Relaxed structures from a DFT study of N on C's site at the coherent twin boundary on (111) in SiC (F-43m)

They can include metastable forms and reference structures, such as a clean host or a free molecule. Learned potentials proposed many of the starting structures, and made any amorphous part.

A guest at one site (C167NSi168, charge +1), relaxed in r2SCAN:
336
Lattice="9.2414 -5.3355 0 0 10.671 0 0 0 35.2273" pbc="T T T"
C 4.621 -2.665 1.881
C 7.703 -2.669 1.881
C 3.08 0.008 1.899
C 6.162 0 1.88
C 1.547 2.664 1.899
C 4.614 2.664 1.899
C 7.699 2.667 1.881
C 0.002 5.335 1.881
C 3.08 5.338 1.88
C 6.159 5.335 1.881
C 9.239 5.335 1.88
C 1.54 8.006 1.881
Si 6.161 -3.557 2.503
Si 9.237 -3.561 2.501
Si 4.626 -0.89 2.501
Si 7.703 -0.89 2.503
Si 3.08 1.779 2.481
Si 6.165 1.775 2.501
Si 7.699 4.445 2.503
Si 1.542 4.452 2.501
Si 4.619 4.452 2.501
Si 0 7.114 2.503
Si 3.08 7.117 2.503
Si 1.534 9.781 2.501
C 6.161 -3.557 4.393
C 1.552 -0.875 4.392
C 4.609 -0.875 4.392
C 7.701 -0.889 4.393
C 0.018 1.782 4.392
N 3.08 1.779 4.396
C 6.142 1.782 4.392
C 1.546 4.429 4.392
C 4.614 4.429 4.392
C 7.701 4.447 4.393
C 0 7.115 4.393
C 3.08 7.115 4.393
Si 7.702 -4.448 5.026
Si 6.162 -1.776 5.027
Si 9.238 -1.776 5.029
Si 1.521 0.879 5.032
Si 4.64 0.878 5.032
Si 7.7 0.888 5.027
Si 3.08 3.579 5.032
Si 6.164 3.559 5.029
Si 9.24 3.559 5.026
Si 1.542 6.225 5.026
Si 4.618 6.225 5.026
Si 3.08 8.889 5.029
C 7.703 -4.444 6.906
C 3.08 -1.779 6.907
C 6.158 -1.777 6.906
C 9.24 -1.777 6.907
C 1.553 0.897 6.893
C 4.608 0.897 6.894
C 7.699 0.891 6.906
C 3.08 3.543 6.893
C 6.162 3.558 6.907
C 1.54 6.223 6.906
C 4.621 6.222 6.906
C 0.003 8.894 6.906
Si 9.24 -5.336 7.542
Si 7.699 -2.666 7.547
Si 3.08 -0.006 7.548
Si 6.162 0 7.542
Si 9.239 0.001 7.547
Si 1.535 2.671 7.548
Si 4.626 2.671 7.548
Si 7.703 2.669 7.547
Si 3.08 5.337 7.542
Si 6.163 5.337 7.547
Si 1.54 8.002 7.547
Si 4.62 8.002 7.547
C 7.7 -2.666 9.431
C 0.004 0.003 9.426
C 3.08 0.001 9.429
C 6.157 0.003 9.427
C 9.24 0.001 9.431
C 1.54 2.668 9.429
C 4.62 2.668 9.429
C 7.702 2.669 9.431
C 3.08 5.331 9.427
C 6.162 5.336 9.431
C 1.541 8.002 9.431
C 4.62 8.002 9.431
Si 7.702 -4.445 10.063
Si 6.159 -1.778 10.063
Si 9.24 -1.777 10.065
Si 1.541 0.89 10.065
Si 4.62 0.89 10.065
Si 7.7 0.891 10.064
Si 3.08 3.556 10.065
Si 6.162 3.558 10.065
Si 1.54 6.224 10.063
Si 4.621 6.224 10.063
Si 0.001 8.893 10.063
Si 3.08 8.891 10.065
C 7.702 -4.446 11.943
C 3.08 -1.778 11.944
C 6.161 -1.777 11.943
C 1.541 0.89 11.944
C 4.62 0.89 11.944
C 7.7 0.89 11.943
C 0 3.557 11.944
C 3.08 3.557 11.944
C 6.161 3.557 11.944
C 1.541 6.225 11.943
C 4.62 6.225 11.943
C 0 8.894 11.943
Si 6.161 -3.557 12.577
Si 1.54 -0.889 12.578
Si 4.621 -0.889 12.579
Si 7.701 -0.889 12.578
Si 0 1.779 12.578
Si 3.08 1.779 12.579
Si 6.161 1.779 12.579
Si 1.54 4.447 12.578
Si 4.621 4.447 12.578
Si 7.701 4.447 12.578
Si 0 7.114 12.577
Si 3.08 7.114 12.578
C 6.161 -3.557 14.459
C 1.54 -0.889 14.46
C 4.621 -0.889 14.46
C 7.701 -0.889 14.459
C 0 1.779 14.46
C 3.08 1.779 14.46
C 6.161 1.779 14.46
C 1.54 4.447 14.46
C 4.621 4.447 14.46
C 7.701 4.447 14.459
C 0 7.114 14.459
C 3.08 7.114 14.459
Si 4.621 -2.667 15.092
Si 7.701 -2.667 15.092
Si 0 0 15.092
Si 3.08 0 15.092
Si 6.161 0 15.092
Si 1.54 2.668 15.092
Si 4.621 2.668 15.092
Si 7.701 2.668 15.092
Si 0 5.336 15.092
Si 3.08 5.336 15.092
Si 6.161 5.336 15.092
Si 1.54 8.004 15.092
C 4.621 -2.667 16.975
C 7.701 -2.667 16.975
C 0 0 16.975
C 3.08 0 16.976
C 6.161 0 16.975
C 1.54 2.668 16.976
C 4.621 2.668 16.976
C 7.701 2.668 16.975
C 0 5.336 16.975
C 3.08 5.336 16.975
C 6.161 5.336 16.975
C 1.54 8.004 16.975
Si 7.701 -4.446 17.606
Si 3.08 -1.778 17.606
Si 6.161 -1.778 17.606
Si 1.54 0.89 17.606
Si 4.621 0.89 17.606
Si 7.701 0.89 17.606
Si 0 3.557 17.606
Si 3.08 3.557 17.606
Si 6.161 3.557 17.606
Si 1.54 6.225 17.606
Si 4.621 6.225 17.606
Si 0 8.893 17.606
C 7.701 -4.446 19.491
C 3.08 -1.778 19.491
C 6.161 -1.778 19.491
C 1.54 0.89 19.491
C 4.621 0.89 19.491
C 7.701 0.89 19.491
C 0 3.558 19.491
C 3.08 3.557 19.491
C 6.161 3.558 19.491
C 1.54 6.225 19.491
C 4.621 6.225 19.491
C 0 8.893 19.491
Si 6.161 -3.557 20.12
Si 1.54 -0.889 20.12
Si 4.62 -0.889 20.12
Si 7.701 -0.889 20.12
Si 0 1.779 20.12
Si 3.08 1.779 20.12
Si 6.161 1.779 20.12
Si 1.54 4.447 20.12
Si 4.621 4.447 20.12
Si 7.701 4.447 20.12
Si 0 7.114 20.12
Si 3.08 7.114 20.12
C 6.161 -3.557 22.007
C 1.54 -0.889 22.007
C 4.62 -0.889 22.007
C 7.701 -0.889 22.007
C 0 1.779 22.007
C 3.08 1.779 22.007
C 6.161 1.779 22.007
C 1.54 4.447 22.007
C 4.62 4.447 22.007
C 7.701 4.447 22.007
C 0 7.115 22.007
C 3.08 7.115 22.007
Si 4.62 -2.667 22.634
Si 7.701 -2.667 22.634
Si 0 0 22.634
Si 3.08 0.001 22.634
Si 6.161 0 22.634
Si 1.54 2.668 22.634
Si 4.62 2.668 22.634
Si 7.701 2.668 22.634
Si 0 5.336 22.634
Si 3.08 5.336 22.634
Si 6.161 5.336 22.634
Si 1.54 8.004 22.634
C 4.62 -2.667 24.522
C 7.701 -2.667 24.522
C 0 0.001 24.522
C 3.08 0.001 24.522
C 6.161 0.001 24.522
C 1.54 2.668 24.522
C 4.62 2.668 24.522
C 7.701 2.668 24.522
C 0 5.336 24.522
C 3.08 5.336 24.522
C 6.161 5.336 24.522
C 1.54 8.004 24.522
Si 7.701 -4.446 25.153
Si 3.08 -1.778 25.152
Si 6.161 -1.778 25.153
Si 1.54 0.89 25.153
Si 4.62 0.89 25.153
Si 7.701 0.89 25.153
Si 0 3.558 25.152
Si 3.08 3.558 25.153
Si 6.161 3.558 25.152
Si 1.54 6.225 25.153
Si 4.62 6.225 25.153
Si 0 8.893 25.153
C 7.701 -4.446 27.048
C 3.08 -1.778 27.048
C 6.161 -1.778 27.048
C 1.54 0.89 27.048
C 4.62 0.89 27.048
C 7.701 0.89 27.048
C 0 3.558 27.048
C 3.08 3.558 27.048
C 6.161 3.558 27.048
C 1.54 6.225 27.048
C 4.62 6.225 27.048
C 0 8.893 27.048
Si 4.62 -2.667 27.67
Si 7.701 -2.667 27.67
Si -0.001 0 27.67
Si 3.08 0.001 27.67
Si 6.161 0 27.67
Si 1.54 2.668 27.67
Si 4.62 2.668 27.67
Si 7.701 2.668 27.67
Si 0 5.336 27.67
Si 3.08 5.336 27.67
Si 6.16 5.336 27.67
Si 1.54 8.004 27.67
C 4.62 -2.667 29.562
C 7.701 -2.667 29.562
C -0.001 0 29.563
C 3.08 0.001 29.562
C 6.161 0 29.563
C 1.54 2.668 29.562
C 4.62 2.668 29.562
C 7.701 2.668 29.562
C 0 5.336 29.562
C 3.08 5.336 29.562
C 6.16 5.336 29.562
C 1.54 8.004 29.562
Si 6.161 -3.556 30.184
Si 1.54 -0.889 30.184
Si 4.62 -0.889 30.184
Si 7.702 -0.889 30.185
Si 0 1.779 30.184
Si 3.08 1.779 30.184
Si 6.161 1.779 30.184
Si 1.54 4.447 30.184
Si 4.62 4.447 30.184
Si 7.7 4.446 30.185
Si 0 7.115 30.184
Si 3.08 7.115 30.185
C 6.161 -3.556 32.077
C 1.54 -0.889 32.079
C 4.621 -0.889 32.079
C 7.702 -0.89 32.079
C 0 1.779 32.079
C 3.08 1.779 32.079
C 6.16 1.779 32.079
C 1.54 4.447 32.079
C 4.62 4.447 32.079
C 7.699 4.446 32.079
C 0 7.115 32.077
C 3.08 7.116 32.079
Si 7.7 -4.446 32.698
Si 3.08 -1.776 32.7
Si 6.161 -1.778 32.698
Si 1.54 0.89 32.698
Si 4.62 0.89 32.698
Si 7.702 0.889 32.698
Si 0.001 3.557 32.7
Si 3.08 3.558 32.698
Si 6.159 3.557 32.7
Si 9.24 3.557 32.698
Si 1.54 6.226 32.698
Si 4.62 6.226 32.698
C 7.7 -4.447 34.593
C 3.08 -1.775 34.599
C 6.162 -1.778 34.593
C 1.54 0.89 34.596
C 4.62 0.89 34.596
C 7.702 0.889 34.593
C 0.003 3.556 34.599
C 3.08 3.558 34.596
C 6.158 3.556 34.599
C 9.24 3.557 34.593
C 1.54 6.227 34.593
C 4.62 6.227 34.593
Si 4.622 -2.666 35.214
Si 7.701 -2.669 35.214
Si 3.08 0.004 35.214
Si 6.163 -0.001 35.213
Si 1.543 2.666 35.214
Si 4.617 2.666 35.214
Si 7.701 2.667 35.214
Si 0.001 5.337 35.214
Si 3.08 5.339 35.212
Si 6.159 5.337 35.214
Si 9.239 5.335 35.212
Si 1.539 8.005 35.214

A guest at one site (C167NSi168, charge +1), relaxed in r2SCAN:
336
Lattice="9.2414 -5.3355 0 0 10.671 0 0 0 35.2273" pbc="T T T"
C 4.621 -2.667 1.878
C 7.707 -2.685 1.876
N 0 0.001 1.88
C 3.062 0.004 1.876
C 6.161 0.001 1.877
C 1.534 2.651 1.876
C 4.621 2.668 1.878
C 7.713 2.683 1.876
C 0 5.336 1.878
C 3.08 5.336 1.877
C 6.179 5.339 1.876
C 1.528 8.018 1.876
Si 6.157 -3.554 2.514
Si 1.559 -0.9 2.516
Si 4.619 -0.89 2.512
Si 7.703 -0.889 2.512
Si 0 1.801 2.516
Si 3.084 1.781 2.514
Si 6.16 1.781 2.512
Si 1.538 4.447 2.512
Si 4.622 4.445 2.512
Si 7.682 4.436 2.516
Si 0 7.11 2.514
Si 3.081 7.116 2.512
C 6.159 -3.556 4.393
C 1.527 -0.881 4.379
C 4.618 -0.887 4.392
C 7.7 -0.891 4.392
C 0 1.764 4.379
C 3.082 1.78 4.393
C 6.163 1.78 4.392
C 1.541 4.444 4.392
C 4.623 4.449 4.392
C 7.714 4.454 4.379
C 0 7.113 4.393
C 3.078 7.115 4.392
Si 7.695 -4.443 5.029
Si 3.082 -1.779 5.023
Si 6.159 -1.777 5.028
Si 1.546 0.893 5.029
Si 4.622 0.891 5.028
Si 7.701 0.888 5.028
Si 0 3.559 5.023
Si 3.082 3.559 5.028
Si 6.159 3.557 5.023
Si 1.54 6.223 5.028
Si 4.619 6.226 5.028
Si 0 8.887 5.029
C 7.701 -4.446 6.903
C 3.076 -1.776 6.901
C 6.16 -1.778 6.906
C 1.539 0.89 6.903
C 4.621 0.891 6.906
C 7.701 0.889 6.906
C 0 3.553 6.901
C 3.081 3.558 6.906
C 6.165 3.56 6.901
C 1.54 6.224 6.906
C 4.62 6.226 6.906
C 0 8.894 6.903
Si 4.619 -2.666 7.544
Si 7.7 -2.667 7.545
Si 0 0.001 7.545
Si 3.081 0.002 7.545
Si 6.161 0.001 7.546
Si 1.541 2.668 7.545
Si 4.622 2.669 7.544
Si 7.702 2.667 7.545
Si 0 5.334 7.544
Si 3.08 5.336 7.546
Si 6.16 5.337 7.545
Si 1.539 8.003 7.545
C 4.619 -2.667 9.43
C 7.701 -2.668 9.43
C 0 0 9.43
C 3.08 0.001 9.43
C 6.161 0.001 9.431
C 1.54 2.668 9.43
C 4.622 2.669 9.43
C 7.701 2.668 9.43
C 0 5.335 9.43
C 3.08 5.336 9.431
C 6.161 5.336 9.43
C 1.54 8.004 9.43
Si 7.701 -4.446 10.063
Si 3.08 -1.778 10.063
Si 6.16 -1.778 10.063
Si 1.54 0.89 10.063
Si 4.621 0.89 10.063
Si 7.701 0.889 10.063
Si 0 3.557 10.063
Si 3.081 3.558 10.063
Si 6.161 3.558 10.063
Si 1.54 6.225 10.063
Si 4.62 6.226 10.063
Si 0 8.893 10.063
C 7.701 -4.446 11.944
C 3.08 -1.778 11.944
C 6.161 -1.778 11.944
C 1.54 0.89 11.944
C 4.62 0.89 11.944
C 7.701 0.89 11.944
C 0 3.557 11.944
C 3.08 3.557 11.944
C 6.161 3.558 11.944
C 1.54 6.225 11.944
C 4.621 6.225 11.944
C 0 8.893 11.944
Si 6.161 -3.557 12.577
Si 1.54 -0.889 12.577
Si 4.62 -0.889 12.577
Si 7.701 -0.889 12.577
Si 0 1.779 12.577
Si 3.08 1.779 12.577
Si 6.161 1.779 12.577
Si 1.54 4.447 12.577
Si 4.62 4.447 12.577
Si 7.701 4.447 12.577
Si 0 7.114 12.577
Si 3.08 7.114 12.577
C 6.161 -3.557 14.46
C 1.54 -0.889 14.461
C 4.62 -0.889 14.46
C 7.701 -0.889 14.46
C 0 1.779 14.461
C 3.08 1.779 14.46
C 6.161 1.779 14.46
C 1.54 4.447 14.46
C 4.62 4.447 14.46
C 7.701 4.447 14.461
C 0 7.114 14.46
C 3.08 7.114 14.46
Si 4.62 -2.667 15.091
Si 7.701 -2.667 15.091
Si 0 0 15.091
Si 3.08 0 15.091
Si 6.161 0 15.091
Si 1.54 2.668 15.091
Si 4.62 2.668 15.091
Si 7.701 2.668 15.091
Si 0 5.336 15.091
Si 3.08 5.336 15.091
Si 6.161 5.336 15.091
Si 1.54 8.004 15.091
C 4.62 -2.667 16.976
C 7.701 -2.667 16.976
C 0 0 16.976
C 3.08 0 16.976
C 6.161 0 16.976
C 1.54 2.668 16.976
C 4.621 2.668 16.976
C 7.701 2.668 16.976
C 0 5.336 16.976
C 3.08 5.336 16.976
C 6.161 5.336 16.976
C 1.54 8.004 16.976
Si 7.701 -4.446 17.605
Si 3.08 -1.778 17.605
Si 6.161 -1.778 17.605
Si 1.54 0.89 17.605
Si 4.621 0.89 17.605
Si 7.701 0.89 17.605
Si 0 3.557 17.605
Si 3.08 3.557 17.605
Si 6.161 3.557 17.605
Si 1.54 6.225 17.605
Si 4.62 6.225 17.605
Si 0 8.893 17.605
C 7.701 -4.446 19.492
C 3.08 -1.778 19.492
C 6.161 -1.778 19.492
C 1.54 0.89 19.492
C 4.621 0.89 19.492
C 7.701 0.89 19.492
C 0 3.557 19.492
C 3.08 3.557 19.492
C 6.161 3.557 19.492
C 1.54 6.225 19.492
C 4.621 6.225 19.492
C 0 8.893 19.492
Si 6.161 -3.557 20.12
Si 1.54 -0.889 20.12
Si 4.621 -0.889 20.12
Si 7.701 -0.889 20.12
Si 0 1.779 20.12
Si 3.08 1.779 20.12
Si 6.161 1.779 20.12
Si 1.54 4.447 20.12
Si 4.621 4.447 20.12
Si 7.701 4.447 20.12
Si 0 7.114 20.12
Si 3.08 7.114 20.12
C 6.161 -3.557 22.009
C 1.54 -0.889 22.009
C 4.621 -0.889 22.009
C 7.701 -0.889 22.009
C 0 1.779 22.009
C 3.08 1.779 22.009
C 6.161 1.779 22.009
C 1.54 4.447 22.009
C 4.621 4.447 22.009
C 7.701 4.447 22.009
C 0 7.114 22.009
C 3.08 7.114 22.009
Si 4.621 -2.667 22.633
Si 7.701 -2.667 22.634
Si 0 0 22.633
Si 3.08 0 22.634
Si 6.161 0 22.634
Si 1.54 2.668 22.634
Si 4.621 2.668 22.633
Si 7.701 2.668 22.634
Si 0 5.336 22.633
Si 3.08 5.336 22.634
Si 6.161 5.336 22.634
Si 1.54 8.004 22.634
C 4.621 -2.667 24.524
C 7.701 -2.667 24.524
C 0 0 24.524
C 3.08 0 24.524
C 6.161 0 24.524
C 1.54 2.668 24.524
C 4.621 2.668 24.524
C 7.701 2.668 24.524
C 0 5.336 24.524
C 3.08 5.336 24.524
C 6.161 5.336 24.524
C 1.54 8.004 24.524
Si 7.701 -4.446 25.152
Si 3.08 -1.778 25.152
Si 6.161 -1.778 25.152
Si 1.54 0.89 25.152
Si 4.62 0.89 25.152
Si 7.701 0.89 25.152
Si 0 3.558 25.152
Si 3.08 3.557 25.152
Si 6.161 3.557 25.152
Si 1.54 6.225 25.152
Si 4.621 6.225 25.152
Si 0 8.893 25.152
C 7.701 -4.446 27.049
C 3.081 -1.778 27.05
C 6.161 -1.778 27.049
C 1.54 0.89 27.049
C 4.62 0.89 27.049
C 7.701 0.89 27.049
C 0 3.558 27.05
C 3.08 3.557 27.049
C 6.16 3.557 27.05
C 1.54 6.225 27.049
C 4.621 6.225 27.049
C 0 8.893 27.049
Si 4.621 -2.668 27.669
Si 7.701 -2.667 27.669
Si 0 0 27.669
Si 3.08 0 27.669
Si 6.161 0 27.669
Si 1.54 2.668 27.669
Si 4.62 2.668 27.669
Si 7.701 2.668 27.669
Si 0 5.337 27.669
Si 3.08 5.336 27.669
Si 6.161 5.336 27.669
Si 1.54 8.004 27.669
C 4.622 -2.668 29.564
C 7.701 -2.667 29.563
C 0 0 29.563
C 3.08 0 29.563
C 6.161 0 29.562
C 1.54 2.668 29.563
C 4.619 2.667 29.564
C 7.701 2.668 29.563
C 0 5.338 29.564
C 3.08 5.336 29.562
C 6.161 5.336 29.563
C 1.54 8.004 29.563
Si 6.162 -3.557 30.185
Si 1.54 -0.889 30.183
Si 4.621 -0.889 30.183
Si 7.701 -0.888 30.183
Si 0 1.779 30.183
Si 3.079 1.778 30.185
Si 6.16 1.779 30.183
Si 1.54 4.448 30.183
Si 4.62 4.446 30.183
Si 7.701 4.447 30.183
Si 0 7.116 30.185
Si 3.081 7.114 30.183
C 6.164 -3.558 32.084
C 1.54 -0.889 32.081
C 4.622 -0.89 32.078
C 7.701 -0.888 32.078
C 0 1.779 32.081
C 3.077 1.777 32.084
C 6.16 1.779 32.078
C 1.54 4.448 32.078
C 4.62 4.446 32.078
C 7.701 4.447 32.081
C 0 7.118 32.084
C 3.082 7.114 32.078
Si 7.704 -4.448 32.698
Si 3.083 -1.779 32.697
Si 6.162 -1.777 32.699
Si 1.537 0.888 32.698
Si 4.62 0.888 32.699
Si 7.7 0.891 32.699
Si 0 3.56 32.697
Si 3.079 3.558 32.699
Si 6.158 3.556 32.697
Si 1.541 6.226 32.699
Si 4.621 6.224 32.699
Si 0 8.897 32.698
C 7.708 -4.45 34.611
C 3.082 -1.779 34.592
C 6.163 -1.779 34.593
C 1.533 0.886 34.611
C 4.619 0.888 34.593
C 7.701 0.892 34.593
C 0 3.559 34.592
C 3.078 3.557 34.593
C 6.159 3.557 34.592
C 1.54 6.228 34.593
C 4.622 6.224 34.593
C 0 8.901 34.611
Si 4.623 -2.669 35.215
Si 7.703 -2.662 35.213
Si 0 0 35.193
Si 3.084 -0.004 35.213
Si 6.161 0.001 35.215
Si 1.538 2.674 35.213
Si 4.618 2.667 35.215
Si 7.695 2.667 35.213
Si 0 5.339 35.215
Si 3.08 5.336 35.215
Si 6.157 5.332 35.213
Si 1.546 8.002 35.213

A guest at one site (C167NSi168, charge +1), relaxed in r2SCAN:
336
Lattice="9.2414 -5.3355 0 0 10.671 0 0 0 35.2273" pbc="T T T"
C 4.621 -2.667 1.88
C 7.702 -2.667 1.88
C 0.001 0.001 1.88
C 3.081 0.001 1.88
C 6.162 0.001 1.88
C 1.541 2.668 1.88
C 4.621 2.668 1.88
C 7.702 2.668 1.88
C 0.001 5.336 1.88
C 3.081 5.336 1.88
C 6.162 5.336 1.88
C 1.541 8.004 1.88
Si 6.162 -3.556 2.505
Si 1.541 -0.889 2.505
Si 4.621 -0.889 2.505
Si 7.702 -0.889 2.505
Si 0.001 1.779 2.505
Si 3.081 1.779 2.505
Si 6.162 1.779 2.505
Si 1.541 4.447 2.505
Si 4.621 4.447 2.505
Si 7.702 4.447 2.505
Si 0.001 7.115 2.505
Si 3.081 7.115 2.505
C 6.161 -3.556 4.396
C 1.541 -0.889 4.396
C 4.621 -0.889 4.396
C 7.702 -0.889 4.396
C 0 1.779 4.396
C 3.081 1.779 4.396
C 6.161 1.779 4.396
C 1.541 4.447 4.396
C 4.621 4.447 4.396
C 7.702 4.447 4.396
C 0 7.115 4.396
C 3.081 7.115 4.396
Si 7.702 -4.446 5.019
Si 3.081 -1.778 5.019
Si 6.161 -1.778 5.019
Si 1.541 0.89 5.019
Si 4.621 0.89 5.019
Si 7.702 0.89 5.019
Si 0 3.557 5.019
Si 3.081 3.557 5.019
Si 6.161 3.558 5.019
Si 1.541 6.225 5.019
Si 4.621 6.225 5.019
Si 0 8.893 5.019
C 7.701 -4.446 6.911
C 3.08 -1.778 6.911
C 6.161 -1.778 6.911
C 1.54 0.89 6.911
C 4.621 0.89 6.911
C 7.702 0.89 6.911
C 0 3.557 6.911
C 3.081 3.557 6.911
C 6.161 3.558 6.911
C 1.54 6.225 6.911
C 4.621 6.225 6.911
C 0 8.893 6.911
Si 4.62 -2.667 7.538
Si 7.701 -2.667 7.538
Si 0 0 7.537
Si 3.081 0.001 7.538
Si 6.161 0 7.537
Si 1.54 2.668 7.538
Si 4.621 2.669 7.538
Si 7.701 2.668 7.538
Si 0 5.335 7.538
Si 3.081 5.336 7.537
Si 6.161 5.336 7.538
Si 1.54 8.004 7.538
C 4.619 -2.667 9.438
C 7.701 -2.668 9.437
C 0 0 9.437
C 3.08 0.001 9.437
C 6.161 0 9.436
C 1.54 2.668 9.437
C 4.622 2.669 9.437
C 7.701 2.668 9.437
C 0 5.334 9.437
C 3.08 5.336 9.436
C 6.161 5.336 9.437
C 1.54 8.003 9.437
Si 7.701 -4.446 10.054
Si 3.079 -1.777 10.056
Si 6.16 -1.778 10.054
Si 1.54 0.889 10.054
Si 4.621 0.89 10.054
Si 7.701 0.888 10.054
Si 0 3.555 10.056
Si 3.081 3.558 10.054
Si 6.162 3.558 10.056
Si 1.54 6.224 10.054
Si 4.62 6.225 10.054
Si 0 8.893 10.054
C 6.16 -1.778 11.949
C 4.622 0.89 11.949
C 7.701 0.888 11.949
C 3.081 3.557 11.949
C 1.54 6.224 11.949
C 4.62 6.225 11.949
C 7.701 -4.446 11.951
C 3.077 -1.777 11.954
C 1.54 0.889 11.951
C 0 3.553 11.954
C 6.164 3.559 11.954
C 0 8.892 11.952
Si 6.158 -3.556 12.568
Si 1.537 -0.888 12.569
Si 4.62 -0.888 12.57
Si 7.7 -0.89 12.57
Si 0 1.775 12.569
Si 3.083 1.78 12.568
Si 6.162 1.778 12.57
Si 1.541 4.445 12.57
Si 4.621 4.448 12.57
Si 7.704 4.448 12.569
Si 0 7.111 12.568
Si 3.079 7.113 12.57
C 6.159 -3.556 14.463
C 1.533 -0.886 14.482
C 4.619 -0.888 14.464
C 7.701 -0.892 14.464
C 0 1.77 14.482
C 3.082 1.779 14.463
C 6.163 1.779 14.464
C 1.541 4.444 14.464
C 4.623 4.447 14.464
C 7.708 4.45 14.482
C 0 7.112 14.463
C 3.078 7.115 14.464
Si 4.619 -2.667 15.086
Si 7.696 -2.667 15.084
Si 0 0 15.064
Si 3.085 0.004 15.084
Si 6.161 0 15.086
Si 1.546 2.669 15.084
Si 4.623 2.669 15.087
Si 7.703 2.662 15.084
Si 0 5.332 15.087
Si 3.081 5.335 15.086
Si 6.157 5.339 15.084
Si 1.539 7.997 15.084
C 4.621 -2.668 16.976
C 7.713 -2.683 16.975
N 0 -0.001 16.978
C 3.063 -0.004 16.975
C 6.161 -0.001 16.976
C 1.529 2.653 16.975
C 4.621 2.667 16.976
C 7.708 2.685 16.975
C 0 5.335 16.976
C 3.081 5.335 16.976
C 6.18 5.332 16.975
C 1.534 8.02 16.975
Si 7.683 -4.436 17.615
Si 3.085 -1.781 17.612
Si 6.161 -1.781 17.61
Si 1.56 0.9 17.615
Si 4.62 0.89 17.61
Si 7.704 0.889 17.61
Si 0.001 3.561 17.612
Si 3.082 3.555 17.61
Si 6.158 3.554 17.612
Si 1.539 6.224 17.61
Si 4.622 6.226 17.61
Si 0.001 8.87 17.615
C 7.715 -4.454 19.477
C 3.083 -1.78 19.491
C 6.164 -1.78 19.49
C 1.528 0.881 19.477
C 4.619 0.887 19.49
C 7.701 0.891 19.49
C 0.001 3.558 19.491
C 3.079 3.556 19.49
C 6.16 3.555 19.491
C 1.542 6.227 19.49
C 4.624 6.222 19.49
C 0.001 8.906 19.477
Si 6.161 -3.557 20.121
Si 1.547 -0.893 20.127
Si 4.623 -0.891 20.127
Si 7.702 -0.888 20.127
Si 0.001 1.784 20.127
Si 3.083 1.779 20.121
Si 6.16 1.777 20.127
Si 1.541 4.448 20.127
Si 4.62 4.445 20.127
Si 7.697 4.442 20.127
Si 0.001 7.112 20.121
Si 3.083 7.112 20.127
C 6.166 -3.56 22
C 1.541 -0.89 22.003
C 4.623 -0.891 22.005
C 7.702 -0.889 22.005
C 0.001 1.777 22.003
C 3.077 1.776 22
C 6.161 1.777 22.005
C 1.541 4.447 22.005
C 4.621 4.445 22.005
C 7.703 4.446 22.003
C 0.001 7.118 22
C 3.083 7.113 22.005
Si 4.623 -2.669 22.638
Si 7.703 -2.667 22.639
Si 0.001 -0.001 22.639
Si 3.082 -0.002 22.639
Si 6.162 -0.001 22.641
Si 1.541 2.668 22.639
Si 4.62 2.666 22.638
Si 7.701 2.667 22.639
Si 0.001 5.337 22.638
Si 3.082 5.335 22.641
Si 6.161 5.334 22.639
Si 1.543 8.003 22.639
C 4.623 -2.669 24.518
C 7.703 -2.668 24.518
C 0.001 0 24.518
C 3.081 -0.001 24.518
C 6.162 0 24.52
C 1.541 2.667 24.518
C 4.621 2.667 24.518
C 7.702 2.668 24.518
C 0.001 5.337 24.518
C 3.082 5.335 24.52
C 6.162 5.335 24.518
C 1.542 8.003 24.518
Si 7.702 -4.447 25.157
Si 3.082 -1.779 25.157
Si 6.163 -1.779 25.158
Si 1.541 0.889 25.157
Si 4.622 0.889 25.158
Si 7.702 0.889 25.158
Si 0.001 3.557 25.157
Si 3.081 3.557 25.158
Si 6.161 3.556 25.157
Si 1.542 6.225 25.158
Si 4.622 6.224 25.158
Si 0.001 8.892 25.157
C 7.702 -4.446 27.044
C 3.082 -1.779 27.044
C 6.162 -1.779 27.045
C 1.541 0.889 27.044
C 4.622 0.889 27.045
C 7.702 0.889 27.045
C 0.001 3.557 27.044
C 3.082 3.557 27.045
C 6.162 3.557 27.044
C 1.541 6.225 27.045
C 4.622 6.225 27.045
C 0.001 8.893 27.044
Si 4.622 -2.668 27.675
Si 7.703 -2.668 27.675
Si 0.001 0 27.675
Si 3.082 0 27.675
Si 6.162 0 27.676
Si 1.541 2.668 27.676
Si 4.622 2.668 27.676
Si 7.702 2.668 27.675
Si 0.001 5.336 27.676
Si 3.082 5.336 27.676
Si 6.162 5.335 27.675
Si 1.542 8.003 27.676
C 4.622 -2.668 29.558
C 7.702 -2.668 29.558
C 0.001 0 29.558
C 3.082 0 29.558
C 6.162 0 29.559
C 1.541 2.668 29.558
C 4.622 2.668 29.558
C 7.702 2.668 29.558
C 0.001 5.336 29.558
C 3.082 5.336 29.558
C 6.162 5.336 29.558
C 1.541 8.004 29.558
Si 6.162 -3.557 30.19
Si 1.541 -0.889 30.19
Si 4.622 -0.889 30.19
Si 7.702 -0.889 30.19
Si 0.001 1.779 30.19
Si 3.082 1.779 30.19
Si 6.162 1.779 30.19
Si 1.541 4.446 30.19
Si 4.622 4.446 30.19
Si 7.702 4.446 30.19
Si 0.001 7.114 30.189
Si 3.082 7.114 30.19
C 6.162 -3.557 32.075
C 1.541 -0.889 32.075
C 4.622 -0.889 32.075
C 7.702 -0.889 32.075
C 0.001 1.779 32.075
C 3.082 1.779 32.075
C 6.162 1.779 32.075
C 1.541 4.447 32.075
C 4.622 4.447 32.075
C 7.702 4.447 32.075
C 0.001 7.114 32.075
C 3.082 7.114 32.075
Si 7.702 -4.446 32.704
Si 3.082 -1.778 32.704
Si 6.162 -1.778 32.704
Si 1.541 0.89 32.704
Si 4.622 0.89 32.704
Si 7.702 0.89 32.704
Si 0.001 3.557 32.704
Si 3.082 3.557 32.704
Si 6.162 3.557 32.704
Si 1.541 6.225 32.704
Si 4.622 6.225 32.704
Si 0.001 8.893 32.704
C 7.702 -4.446 34.591
C 3.081 -1.778 34.591
C 6.162 -1.778 34.591
C 1.541 0.89 34.591
C 4.622 0.89 34.591
C 7.702 0.89 34.591
C 0.001 3.557 34.591
C 3.081 3.557 34.591
C 6.162 3.557 34.591
C 1.541 6.225 34.591
C 4.622 6.225 34.591
C 0.001 8.893 34.591
Si 4.622 -2.667 35.218
Si 7.702 -2.667 35.218
Si 0.001 0 35.218
Si 3.081 0 35.218
Si 6.162 0 35.218
Si 1.541 2.668 35.218
Si 4.622 2.668 35.218
Si 7.702 2.668 35.218
Si 0.001 5.336 35.218
Si 3.081 5.336 35.218
Si 6.162 5.336 35.218
Si 1.541 8.004 35.218
